Relaxed structures: Fm-3m Au(111) on Fd-3m PrMg2(111)

13 cells of Au(111) on 3 of PrMg2(111), with [3-41] along [1-21]; the film is strained by +1.5% and +1.5% in the plane and −2.1% along its normal. The learned potential PET-MAD placed the film on the substrate, for up to three pairs of terminations. DFT then relaxed up to 6 Å on each side of the interface, with the rest of the substrate held and the rest of the film rigid, and the same atoms of each slab alone.

The interface (Au65Mg36Pr18), relaxed in r2SCAN+rVV10:
119
Lattice="0 10.6418 0 -9.2161 -5.3209 0 0 0 38.4" pbc="T T F"
Pr -3.081 1.764 6.933
Pr -6.153 7.085 6.933
Pr -0.009 7.085 6.933
Mg -6.151 -0.005 7.268
Mg -3.079 5.316 7.268
Mg -0.007 10.637 7.268
Pr -9.214 -1.773 8.036
Pr -3.07 -1.773 8.036
Pr -6.142 3.548 8.036
Mg -7.681 -4.435 9.884
Mg -6.143 -1.775 9.883
Mg -7.683 0.883 9.889
Mg -4.609 0.886 9.884
Mg -1.539 0.883 9.889
Mg -9.215 3.546 9.883
Mg -3.071 3.546 9.883
Mg -4.611 6.204 9.889
Mg -1.537 6.207 9.884
Pr -3.072 -1.774 11.781
Pr -6.144 3.547 11.781
Pr 0 3.547 11.781
Mg -6.144 -3.547 12.408
Mg -3.072 1.774 12.408
Mg 0 7.095 12.408
Pr -6.144 0 13.035
Pr 0 0 13.035
Pr -3.072 5.321 13.035
Mg -7.68 -2.66 14.916
Mg -4.608 -2.66 14.916
Mg -3.072 0 14.916
Mg -7.68 2.661 14.916
Mg -4.608 2.66 14.916
Mg -1.536 2.661 14.916
Mg -6.144 5.321 14.916
Mg 0 5.321 14.916
Mg -1.536 7.981 14.916
Pr -6.142 0 16.637
Pr -9.2 5.314 16.881
Pr -3.062 5.309 16.877
Mg -0.014 3.545 17.444
Mg -6.141 3.563 17.446
Mg -3.059 8.86 17.44
Pr -3.023 1.793 18.043
Pr -6.181 7.055 18.041
Pr -0.055 7.161 18.063
Mg -7.605 -0.815 19.76
Mg -4.704 -0.847 19.756
Mg -6.13 1.677 19.768
Mg -4.44 4.179 20.028
Mg -1.396 4.712 20.029
Mg -3.377 7.088 20.014
Mg -8.879 -3.465 20.137
Mg -1.761 -0.626 20.11
Mg -7.785 4.114 20.139
Au -6.174 -2.818 20.981
Au -3.674 1.381 20.974
Au -8.581 1.452 20.985
Au -3.597 -1.729 22.032
Au -8.906 -1.286 22.061
Au -6.16 0.005 22.06
Au -5.863 3.045 22.064
Au -0.448 9.053 22.146
Au -1.161 1.179 22.153
Au -2.619 3.687 22.17
Au -4.695 5.749 22.161
Au -7.606 5.753 22.156
Au -1.901 6.529 22.167
Au -5.645 -1.605 24.347
Au -7.816 0.361 24.349
Au -5.013 1.255 24.345
Au -7.187 3.246 24.449
Au -8.446 -2.521 24.453
Au -2.847 -0.705 24.459
Au -2.228 2.082 24.514
Au -4.34 4.076 24.458
Au -1.379 4.863 24.457
Au -6.321 6.208 24.516
Au -3.547 7.07 24.453
Au -0.687 7.676 24.509
Au -0.018 10.627 24.482
Au -8.049 -4.092 26.773
Au -7.34 -1.227 26.773
Au -4.504 -0.409 26.773
Au -1.669 0.41 26.773
Au -6.631 1.638 26.773
Au -3.795 2.457 26.773
Au -0.96 3.275 26.773
Au -8.758 3.684 26.773
Au -5.922 4.503 26.773
Au -3.086 5.322 26.773
Au -0.251 6.14 26.773
Au -5.213 7.368 26.773
Au -2.377 8.187 26.773
Au -6.865 -2.865 29.09
Au -4.03 -2.047 29.09
Au -8.992 -0.819 29.09
Au -6.156 0 29.09
Au -3.321 0.818 29.09
Au -0.485 1.637 29.09
Au -8.283 2.046 29.09
Au -5.447 2.865 29.09
Au -2.612 3.683 29.09
Au -7.574 4.911 29.09
Au -4.739 5.73 29.09
Au -1.903 6.548 29.09
Au -1.194 9.414 29.09
Au -8.523 -2.456 31.458
Au -5.687 -1.637 31.458
Au -2.851 -0.818 31.458
Au -0.015 0 31.458
Au -7.814 0.409 31.458
Au -4.978 1.228 31.458
Au -2.142 2.047 31.458
Au -7.105 3.275 31.458
Au -4.269 4.093 31.458
Au -1.433 4.912 31.458
Au -6.396 6.14 31.458
Au -3.56 6.958 31.458
Au -0.724 7.777 31.458

The strained slab of Fm-3m Au(111) alone (Au65), relaxed in r2SCAN+rVV10:
65
Lattice="0 10.6418 0 -9.2161 -5.3209 0 0 0 22.4" pbc="T T F"
Au -6.865 -2.85 6.562
Au -4.029 -2.032 6.562
Au -8.993 -0.804 6.561
Au -6.159 0.015 6.562
Au -3.322 0.832 6.563
Au -0.486 1.654 6.562
Au -8.284 2.06 6.561
Au -5.448 2.881 6.561
Au -2.613 3.699 6.562
Au -7.575 4.926 6.562
Au -4.739 5.745 6.562
Au -1.902 6.564 6.562
Au -1.193 9.43 6.562
Au -8.514 -2.444 8.899
Au -5.677 -1.626 8.899
Au -2.842 -0.808 8.899
Au -0.007 0.012 8.899
Au -7.806 0.42 8.899
Au -4.97 1.238 8.899
Au -2.134 2.057 8.899
Au -7.096 3.285 8.899
Au -4.261 4.103 8.899
Au -1.425 4.922 8.899
Au -6.387 6.15 8.899
Au -3.551 6.968 8.899
Au -0.715 7.788 8.899
Au -8.041 -4.082 11.201
Au -7.332 -1.217 11.201
Au -4.496 -0.399 11.201
Au -1.661 0.42 11.201
Au -6.623 1.648 11.201
Au -3.787 2.466 11.201
Au -0.952 3.285 11.201
Au -8.75 3.694 11.201
Au -5.914 4.513 11.201
Au -3.078 5.332 11.201
Au -0.243 6.15 11.201
Au -5.205 7.378 11.201
Au -2.369 8.197 11.201
Au -6.857 -2.856 13.518
Au -4.022 -2.037 13.518
Au -8.984 -0.809 13.518
Au -6.148 0.01 13.518
Au -3.313 0.828 13.518
Au -0.477 1.647 13.518
Au -8.275 2.056 13.518
Au -5.439 2.875 13.518
Au -2.604 3.693 13.518
Au -7.566 4.921 13.518
Au -4.731 5.74 13.518
Au -1.895 6.558 13.518
Au -1.186 9.424 13.518
Au -8.515 -2.446 15.887
Au -5.679 -1.627 15.887
Au -2.843 -0.808 15.887
Au -0.007 0.01 15.887
Au -7.806 0.42 15.887
Au -4.97 1.238 15.887
Au -2.134 2.057 15.887
Au -7.097 3.285 15.887
Au -4.261 4.103 15.887
Au -1.425 4.922 15.887
Au -6.388 6.15 15.887
Au -3.552 6.968 15.887
Au -0.716 7.787 15.887

The interface (Au65Mg36Pr18), relaxed in r2SCAN+rVV10:
119
Lattice="0 10.6418 0 -9.2161 -5.3209 0 0 0 38.4" pbc="T T F"
Mg -7.687 -4.436 7.004
Mg -6.157 -1.788 7.007
Mg -7.701 0.884 7.003
Mg -4.615 0.885 7.004
Mg -1.557 0.884 7.003
Mg -3.084 3.533 7.007
Mg -4.629 6.205 7.003
Mg -1.543 6.206 7.004
Mg -0.013 8.854 7.007
Pr -3.086 -1.78 8.815
Pr -6.158 3.541 8.815
Pr -0.014 3.541 8.815
Mg -3.077 1.768 9.47
Mg -6.149 7.089 9.47
Mg -0.005 7.089 9.47
Pr -6.15 0.003 10.016
Pr -0.006 0.003 10.016
Pr -3.078 5.324 10.016
Mg -7.68 -2.66 11.96
Mg -4.608 -2.66 11.96
Mg -3.072 0 11.96
Mg -7.68 2.661 11.96
Mg -4.608 2.66 11.96
Mg -1.536 2.661 11.96
Mg -6.144 5.321 11.96
Mg 0 5.321 11.96
Mg -1.536 7.981 11.96
Pr -6.144 0 13.841
Pr 0 0 13.841
Pr -3.072 5.321 13.841
Mg -3.072 -1.774 14.468
Mg -6.144 3.547 14.468
Mg 0 3.547 14.468
Pr -6.162 -3.531 15.081
Pr -3.14 1.796 15.073
Pr -0.034 7.11 15.076
Mg -6.187 1.709 16.926
Mg -4.576 4.481 16.942
Mg -1.501 9.766 16.942
Mg -9.186 -3.587 16.977
Mg -4.681 -0.886 16.951
Mg -7.662 4.421 17.027
Mg -1.568 4.473 16.975
Mg -7.72 -0.907 17.093
Mg -3.1 7.121 17.056
Pr -2.962 1.744 18.788
Pr -0.07 7.171 19.05
Pr -6.193 6.993 19.172
Mg -9.196 5.308 19.692
Mg -6.379 -0.151 19.826
Mg -3.078 5.439 19.772
Pr -3.119 -1.389 19.933
Pr -5.712 3.242 19.854
Pr -0.354 3.354 20.049
Au -4.456 0.813 21.395
Au -7.685 1.653 21.591
Au -3.003 3.452 21.643
Au -5.386 -2.13 21.741
Au -1.587 0.973 21.697
Au -7.632 4.414 21.682
Au -5.17 5.564 21.797
Au -0.904 5.654 21.753
Au -0.854 8.755 21.769
Au -7.937 -3.634 21.851
Au -3.042 7.145 21.921
Au -7.765 -0.953 22.148
Au -5.586 2.874 22.842
Au -3.122 -0.873 23.425
Au -9.093 -2.55 24.279
Au -0.619 0.061 24.303
Au -5.204 0.711 24.286
Au -2.697 2.125 24.285
Au -1.683 4.91 24.318
Au -6.335 -1.774 24.418
Au -8.156 0.602 24.419
Au -7.761 3.416 24.408
Au -6.885 6.093 24.353
Au -1.22 7.759 24.378
Au -4.431 4.527 24.452
Au -4.041 7.285 24.457
Au -8.443 -3.975 26.723
Au -5.608 -3.157 26.723
Au -7.734 -1.11 26.723
Au -4.899 -0.292 26.723
Au -2.063 0.527 26.723
Au -7.025 1.755 26.723
Au -4.19 2.573 26.723
Au -1.354 3.392 26.723
Au -9.152 3.801 26.723
Au -6.316 4.62 26.723
Au -3.481 5.438 26.723
Au -0.645 6.257 26.723
Au -2.772 8.304 26.723
Au -7.26 -2.749 29.039
Au -4.424 -1.93 29.039
Au -6.551 0.117 29.039
Au -3.715 0.935 29.039
Au -0.879 1.754 29.039
Au -8.678 2.163 29.039
Au -5.842 2.982 29.039
Au -3.006 3.8 29.039
Au -0.17 4.619 29.039
Au -7.969 5.028 29.039
Au -5.133 5.847 29.039
Au -2.297 6.665 29.039
Au -1.588 9.53 29.039
Au -8.917 -2.339 31.408
Au -6.081 -1.52 31.408
Au -3.245 -0.701 31.408
Au -0.41 0.117 31.408
Au -8.208 0.526 31.408
Au -5.372 1.345 31.408
Au -2.537 2.164 31.408
Au -7.499 3.392 31.408
Au -4.663 4.21 31.408
Au -1.828 5.029 31.408
Au -6.79 6.257 31.408
Au -3.954 7.075 31.408
Au -1.119 7.894 31.408
